Relaxed structures from a DFT study of the Σ29 (423)[11-2] symmetric tilt grain boundary in fcc Ir

They can include metastable forms and reference structures, such as a clean host or a free molecule. Learned potentials proposed many of the starting structures, and made any amorphous part.

One form of the boundary (Ir68), relaxed in r2SCAN:
68
Lattice="4.7091 0 0 1.5697 8.4531 0 0 0 24.8958" pbc="T T T"
Ir 2.351 5.687 0.294
Ir 4.712 4.376 0.65
Ir 2.365 3.073 0.976
Ir 4.72 1.75 1.355
Ir 2.342 0.432 1.734
Ir 1.561 7.588 2.105
Ir 3.925 6.269 2.427
Ir 1.566 4.962 2.781
Ir 3.909 3.649 3.15
Ir 1.593 2.335 3.47
Ir 3.929 1.026 3.854
Ir 3.145 8.152 4.267
Ir 5.447 6.932 4.61
Ir 3.187 5.531 4.898
Ir 5.471 4.162 5.224
Ir 0.8 1.662 5.827
Ir 3.147 2.923 5.764
Ir 1.585 5.888 6.854
Ir 3.931 7.149 6.917
Ir 6.255 8.389 7.456
Ir 2.402 1.304 7.783
Ir 4.662 2.705 8.071
Ir 2.36 3.925 8.413
Ir 4.714 5.253 8.827
Ir 2.377 6.561 9.211
Ir 4.694 7.875 9.531
Ir 0.781 0.735 9.9
Ir 3.141 2.042 10.253
Ir 0.777 3.361 10.576
Ir 3.127 4.659 10.946
Ir 5.505 5.976 11.326
Ir 3.15 7.3 11.705
Ir 3.928 0.149 12.03
Ir 1.566 1.461 12.387
Ir 3.928 2.766 12.741
Ir 1.566 4.078 13.098
Ir 3.914 5.38 13.424
Ir 1.559 6.703 13.803
Ir 3.937 8.021 14.182
Ir 4.717 0.865 14.553
Ir 2.353 2.184 14.875
Ir 4.713 3.491 15.229
Ir 2.37 4.805 15.598
Ir 4.686 6.118 15.918
Ir 2.349 7.427 16.302
Ir 3.134 0.302 16.715
Ir 0.832 1.521 17.058
Ir 3.092 2.923 17.346
Ir 0.808 4.291 17.672
Ir 3.132 5.531 18.212
Ir 5.479 6.791 18.275
Ir 4.694 2.565 19.302
Ir 2.347 1.304 19.365
Ir 0.023 0.064 19.904
Ir 3.877 7.149 20.231
Ir 1.617 5.748 20.519
Ir 3.918 4.528 20.861
Ir 1.565 3.2 21.275
Ir 3.901 1.892 21.659
Ir 1.585 0.578 21.978
Ir 5.498 7.718 22.348
Ir 3.138 6.411 22.701
Ir 5.502 5.092 23.024
Ir 3.152 3.794 23.394
Ir 0.774 2.477 23.774
Ir 3.129 1.153 24.153
Ir 2.351 8.304 24.478
Ir 4.713 6.992 24.835

One form of the boundary (Ir66), relaxed in r2SCAN:
66
Lattice="4.7091 0 0 1.5697 8.4531 0 0 0 24.209" pbc="T T T"
Ir 2.348 5.667 0.226
Ir 4.719 4.368 0.632
Ir 2.366 3.038 0.998
Ir 4.7 1.719 1.322
Ir 2.341 0.417 1.751
Ir 1.57 7.57 2.036
Ir 3.92 6.253 2.359
Ir 1.563 4.942 2.771
Ir 3.935 3.598 3.133
Ir 1.574 2.306 3.499
Ir 3.929 1.022 3.903
Ir 3.077 8.185 4.258
Ir 5.42 6.95 4.447
Ir 3.229 5.478 4.79
Ir 5.415 3.976 5.316
Ir 3.107 2.917 5.581
Ir 4.707 0.207 6.508
Ir 1.556 5.998 6.623
Ir 3.922 7.201 6.684
Ir 2.343 1.308 7.407
Ir 4.73 2.694 7.62
Ir 2.373 3.953 8.063
Ir 4.702 5.271 8.51
Ir 2.382 6.584 8.912
Ir 4.715 7.918 9.153
Ir 0.751 0.755 9.453
Ir 3.143 2.05 9.874
Ir 0.788 3.369 10.203
Ir 3.136 4.682 10.617
Ir 5.502 6.003 10.977
Ir 3.16 7.335 11.326
Ir 3.91 0.161 11.669
Ir 1.554 1.468 11.994
Ir 3.931 2.786 12.331
Ir 1.56 4.085 12.737
Ir 3.913 5.415 13.102
Ir 1.578 6.734 13.426
Ir 3.938 8.036 13.855
Ir 4.708 0.883 14.14
Ir 2.359 2.2 14.463
Ir 4.716 3.511 14.875
Ir 2.344 4.855 15.238
Ir 4.705 6.147 15.604
Ir 2.35 7.431 16.007
Ir 3.202 0.268 16.362
Ir 0.859 1.503 16.552
Ir 3.05 2.975 16.895
Ir 0.863 4.477 17.42
Ir 3.172 5.536 17.685
Ir 1.572 8.246 18.612
Ir 4.723 2.456 18.727
Ir 2.357 1.252 18.789
Ir 3.935 7.145 19.511
Ir 1.549 5.759 19.724
Ir 3.906 4.5 20.168
Ir 1.577 3.182 20.614
Ir 3.897 1.869 21.016
Ir 1.564 0.535 21.258
Ir 5.527 7.698 21.558
Ir 3.136 6.403 21.979
Ir 5.491 5.084 22.308
Ir 3.143 3.771 22.722
Ir 0.777 2.45 23.082
Ir 3.119 1.118 23.43
Ir 2.369 8.293 23.773
Ir 4.725 6.985 24.099

The cleaved cell (Ir68), relaxed in r2SCAN:
68
Lattice="4.7091 0 0 1.5697 8.4531 0 0 0 37.8958" pbc="T T F"
Ir 1.57 5.962 6.999
Ir 3.935 7.188 7.299
Ir 0.012 0.021 7.625
Ir 2.343 1.318 7.97
Ir 4.702 2.589 8.304
Ir 2.342 3.923 8.568
Ir 4.688 5.203 8.902
Ir 2.377 6.559 9.356
Ir 4.729 7.888 9.734
Ir 0.79 0.754 10.078
Ir 3.138 2.067 10.415
Ir 0.788 3.374 10.754
Ir 3.143 4.674 11.087
Ir 5.505 5.98 11.466
Ir 3.157 7.297 11.828
Ir 3.938 0.153 12.184
Ir 1.572 1.456 12.558
Ir 3.926 2.767 12.897
Ir 1.566 4.08 13.246
Ir 3.915 5.38 13.588
Ir 1.562 6.705 13.954
Ir 3.938 8.024 14.341
Ir 4.718 0.869 14.718
Ir 2.356 2.187 15.037
Ir 4.713 3.494 15.385
Ir 2.371 4.807 15.751
Ir 4.682 6.12 16.078
Ir 2.347 7.428 16.447
Ir 3.134 0.306 16.883
Ir 0.833 1.519 17.226
Ir 3.103 2.925 17.508
Ir 0.82 4.293 17.837
Ir 3.143 5.534 18.369
Ir 5.494 6.793 18.431
Ir 2.359 1.307 19.527
Ir 4.709 2.567 19.465
Ir 0.035 0.066 20.059
Ir 3.888 7.152 20.387
Ir 1.618 5.746 20.67
Ir 3.919 4.532 21.013
Ir 1.563 3.202 21.449
Ir 3.898 1.894 21.817
Ir 1.586 0.581 22.145
Ir 5.498 7.72 22.511
Ir 3.141 6.414 22.859
Ir 5.503 5.096 23.178
Ir 3.153 3.797 23.554
Ir 0.777 2.478 23.942
Ir 3.13 1.154 24.308
Ir 2.351 8.307 24.65
Ir 4.711 6.993 24.998
Ir 2.357 5.683 25.338
Ir 4.723 4.38 25.712
Ir 2.372 3.071 26.068
Ir 4.72 1.753 26.43
Ir 2.358 0.447 26.809
Ir 1.573 7.6 27.142
Ir 3.923 6.294 27.481
Ir 1.575 4.981 27.818
Ir 3.944 3.662 28.162
Ir 1.592 2.332 28.54
Ir 3.903 0.977 28.994
Ir 3.127 8.149 29.328
Ir 5.487 6.816 29.592
Ir 3.127 5.544 29.926
Ir 0.797 4.248 30.271
Ir 3.15 2.962 30.597
Ir 0.785 1.736 30.897

The cleaved cell (Ir68), relaxed in r2SCAN:
68
Lattice="4.7091 0 0 1.5697 8.4531 0 0 0 37.8958" pbc="T T F"
Ir 5.475 5.124 7.008
Ir 3.131 6.352 7.303
Ir 5.484 7.644 7.631
Ir 1.544 0.483 7.978
Ir 3.893 1.756 8.306
Ir 1.538 3.09 8.575
Ir 3.884 4.367 8.912
Ir 1.575 5.728 9.353
Ir 3.927 7.056 9.741
Ir 1.56 8.373 10.088
Ir 2.341 1.238 10.42
Ir 4.7 2.539 10.759
Ir 2.343 3.846 11.106
Ir 4.7 5.144 11.462
Ir 2.35 6.46 11.825
Ir 4.703 7.766 12.199
Ir 0.781 0.627 12.552
Ir 3.131 1.937 12.894
Ir 0.764 3.247 13.262
Ir 3.116 4.555 13.6
Ir 5.479 5.873 13.973
Ir 3.129 7.195 14.359
Ir 3.912 0.055 14.688
Ir 1.545 1.36 15.061
Ir 3.904 2.664 15.413
Ir 1.551 3.989 15.747
Ir 3.899 5.287 16.097
Ir 1.544 6.606 16.466
Ir 3.921 7.919 16.837
Ir 4.701 0.769 17.224
Ir 2.341 2.088 17.538
Ir 4.699 3.394 17.894
Ir 2.355 4.701 18.264
Ir 4.673 6.013 18.587
Ir 2.338 7.325 18.96
Ir 3.119 0.202 19.373
Ir 0.82 1.419 19.717
Ir 3.078 2.817 20.015
Ir 0.798 4.194 20.352
Ir 3.125 5.431 20.862
Ir 5.468 6.701 20.934
Ir 2.322 1.188 22.03
Ir 4.673 2.441 21.969
Ir 1.565 8.391 22.585
Ir 3.85 7.032 22.892
Ir 1.592 5.605 23.158
Ir 3.889 4.41 23.497
Ir 1.528 3.071 23.966
Ir 3.869 1.762 24.326
Ir 1.553 0.45 24.652
Ir 5.476 7.601 25.032
Ir 3.124 6.281 25.352
Ir 5.476 4.97 25.679
Ir 3.133 3.673 26.08
Ir 0.756 2.357 26.451
Ir 3.11 1.043 26.82
Ir 2.331 8.209 27.161
Ir 4.672 6.892 27.474
Ir 2.322 5.584 27.802
Ir 4.7 4.279 28.17
Ir 2.351 2.944 28.532
Ir 4.658 1.589 28.977
Ir 2.314 0.296 29.358
Ir 1.523 7.424 29.593
Ir 3.877 6.15 29.928
Ir 1.538 4.854 30.274
Ir 3.898 3.562 30.596
Ir 1.542 2.333 30.887
